Relaxed structures: Zr2N2Te

Hydrostatic pressure was applied to Zr2N2Te. The atoms and the lattice relaxed at each pressure.

Zr2N2Te (P63/mmc), relaxed in AM05 (VASP):
{"group": "P6_3/mmc", "cell": {"a": 3.668, "c": 13.993}, "sites": [["N", "4f", "1/3", "2/3", 0.5632], ["Te", "2b", 0, 0, 0.25], ["Zr", "4f", "1/3", "2/3", 0.0906]]}

Zr2N2Te (P63/mmc), relaxed in r2SCAN-L (VASP):
{"group": "P6_3/mmc", "cell": {"a": 3.708, "c": 14.074}, "sites": [["N", "4f", "1/3", "2/3", 0.5628], ["Te", "2b", 0, 0, 0.25], ["Zr", "4f", "1/3", "2/3", 0.0911]]}

Zr2N2Te (P63/mmc), relaxed in revTPSS (VASP):
{"group": "P6_3/mmc", "cell": {"a": 3.695, "c": 14.075}, "sites": [["N", "4f", "1/3", "2/3", 0.5633], ["Te", "2b", 0, 0, 0.25], ["Zr", "4f", "1/3", "2/3", 0.0909]]}

Zr2N2Te (P63/mmc), relaxed in HSE06 (our DFT code):
{"group": "P6_3/mmc", "cell": {"a": 3.69, "c": 13.988}, "sites": [["N", "4f", "1/3", "2/3", 0.5626], ["Te", "2b", 0, 0, 0.25], ["Zr", "4f", "1/3", "2/3", 0.091]]}

Zr2N2Te (P63/mmc), at 5 GPa, relaxed in r2SCAN (our DFT code):
{"group": "P6_3/mmc", "cell": {"a": 3.668, "c": 13.905}, "sites": [["N", "4f", "1/3", "2/3", 0.5632], ["Te", "2b", 0, 0, 0.25], ["Zr", "4f", "1/3", "2/3", 0.0919]]}

Zr2N2Te (P63/mmc), at 5 GPa, relaxed in PBEsol (our DFT code):
{"group": "P6_3/mmc", "cell": {"a": 3.634, "c": 13.801}, "sites": [["N", "4f", "1/3", "2/3", 0.5638], ["Te", "2b", 0, 0, 0.25], ["Zr", "4f", "1/3", "2/3", 0.0918]]}

Zr2N2Te (P63/mmc), at 5 GPa, relaxed in AM05 (VASP):
{"group": "P6_3/mmc", "cell": {"a": 3.633, "c": 13.801}, "sites": [["N", "4f", "1/3", "2/3", 0.5638], ["Te", "2b", 0, 0, 0.25], ["Zr", "4f", "1/3", "2/3", 0.0918]]}

Zr2N2Te (P63/mmc), at 5 GPa, relaxed in r2SCAN-L (VASP):
{"group": "P6_3/mmc", "cell": {"a": 3.671, "c": 13.893}, "sites": [["N", "4f", "1/3", "2/3", 0.5634], ["Te", "2b", 0, 0, 0.25], ["Zr", "4f", "1/3", "2/3", 0.0922]]}

Zr2N2Te (P63/mmc), at 5 GPa, relaxed in revTPSS (VASP):
{"group": "P6_3/mmc", "cell": {"a": 3.658, "c": 13.882}, "sites": [["N", "4f", "1/3", "2/3", 0.564], ["Te", "2b", 0, 0, 0.25], ["Zr", "4f", "1/3", "2/3", 0.0921]]}

Zr2N2Te (P63/mmc), at 5 GPa, relaxed in HSE06 (our DFT code):
{"group": "P6_3/mmc", "cell": {"a": 3.653, "c": 13.82}, "sites": [["N", "4f", "1/3", "2/3", 0.5633], ["Te", "2b", 0, 0, 0.25], ["Zr", "4f", "1/3", "2/3", 0.092]]}

Zr2N2Te (P63/mmc), at 10 GPa, relaxed in r2SCAN (our DFT code):
{"group": "P6_3/mmc", "cell": {"a": 3.636, "c": 13.751}, "sites": [["N", "4f", "1/3", "2/3", 0.5637], ["Te", "2b", 0, 0, 0.25], ["Zr", "4f", "1/3", "2/3", 0.0927]]}

Zr2N2Te (P63/mmc), at 10 GPa, relaxed in PBEsol (our DFT code):
{"group": "P6_3/mmc", "cell": {"a": 3.604, "c": 13.639}, "sites": [["N", "4f", "1/3", "2/3", 0.5643], ["Te", "2b", 0, 0, 0.25], ["Zr", "4f", "1/3", "2/3", 0.0928]]}

Zr2N2Te (P63/mmc), at 10 GPa, relaxed in AM05 (VASP):
{"group": "P6_3/mmc", "cell": {"a": 3.603, "c": 13.638}, "sites": [["N", "4f", "1/3", "2/3", 0.5643], ["Te", "2b", 0, 0, 0.25], ["Zr", "4f", "1/3", "2/3", 0.0927]]}

Zr2N2Te (P63/mmc), at 10 GPa, relaxed in r2SCAN-L (VASP):
{"group": "P6_3/mmc", "cell": {"a": 3.638, "c": 13.737}, "sites": [["N", "4f", "1/3", "2/3", 0.5639], ["Te", "2b", 0, 0, 0.25], ["Zr", "4f", "1/3", "2/3", 0.093]]}

Zr2N2Te (P63/mmc), at 10 GPa, relaxed in revTPSS (VASP):
{"group": "P6_3/mmc", "cell": {"a": 3.626, "c": 13.719}, "sites": [["N", "4f", "1/3", "2/3", 0.5644], ["Te", "2b", 0, 0, 0.25], ["Zr", "4f", "1/3", "2/3", 0.093]]}

Zr2N2Te (P63/mmc), at 10 GPa, relaxed in HSE06 (our DFT code):
{"group": "P6_3/mmc", "cell": {"a": 3.622, "c": 13.673}, "sites": [["N", "4f", "1/3", "2/3", 0.5638], ["Te", "2b", 0, 0, 0.25], ["Zr", "4f", "1/3", "2/3", 0.0928]]}

Zr2N2Te (P63/mmc), at 15 GPa, relaxed in r2SCAN (our DFT code):
{"group": "P6_3/mmc", "cell": {"a": 3.607, "c": 13.616}, "sites": [["N", "4f", "1/3", "2/3", 0.5641], ["Te", "2b", 0, 0, 0.25], ["Zr", "4f", "1/3", "2/3", 0.0934]]}

Zr2N2Te (P63/mmc), at 15 GPa, relaxed in PBEsol (our DFT code):
{"group": "P6_3/mmc", "cell": {"a": 3.577, "c": 13.499}, "sites": [["N", "4f", "1/3", "2/3", 0.5647], ["Te", "2b", 0, 0, 0.25], ["Zr", "4f", "1/3", "2/3", 0.0935]]}

Zr2N2Te (P63/mmc), at 15 GPa, relaxed in AM05 (VASP):
{"group": "P6_3/mmc", "cell": {"a": 3.576, "c": 13.497}, "sites": [["N", "4f", "1/3", "2/3", 0.5646], ["Te", "2b", 0, 0, 0.25], ["Zr", "4f", "1/3", "2/3", 0.0935]]}

Zr2N2Te (P63/mmc), at 15 GPa, relaxed in r2SCAN-L (VASP):
{"group": "P6_3/mmc", "cell": {"a": 3.61, "c": 13.6}, "sites": [["N", "4f", "1/3", "2/3", 0.5643], ["Te", "2b", 0, 0, 0.25], ["Zr", "4f", "1/3", "2/3", 0.0938]]}

Zr2N2Te (P63/mmc), at 15 GPa, relaxed in revTPSS (VASP):
{"group": "P6_3/mmc", "cell": {"a": 3.598, "c": 13.577}, "sites": [["N", "4f", "1/3", "2/3", 0.5648], ["Te", "2b", 0, 0, 0.25], ["Zr", "4f", "1/3", "2/3", 0.0938]]}

Zr2N2Te (P63/mmc), at 15 GPa, relaxed in HSE06 (our DFT code):
{"group": "P6_3/mmc", "cell": {"a": 3.594, "c": 13.544}, "sites": [["N", "4f", "1/3", "2/3", 0.5642], ["Te", "2b", 0, 0, 0.25], ["Zr", "4f", "1/3", "2/3", 0.0935]]}
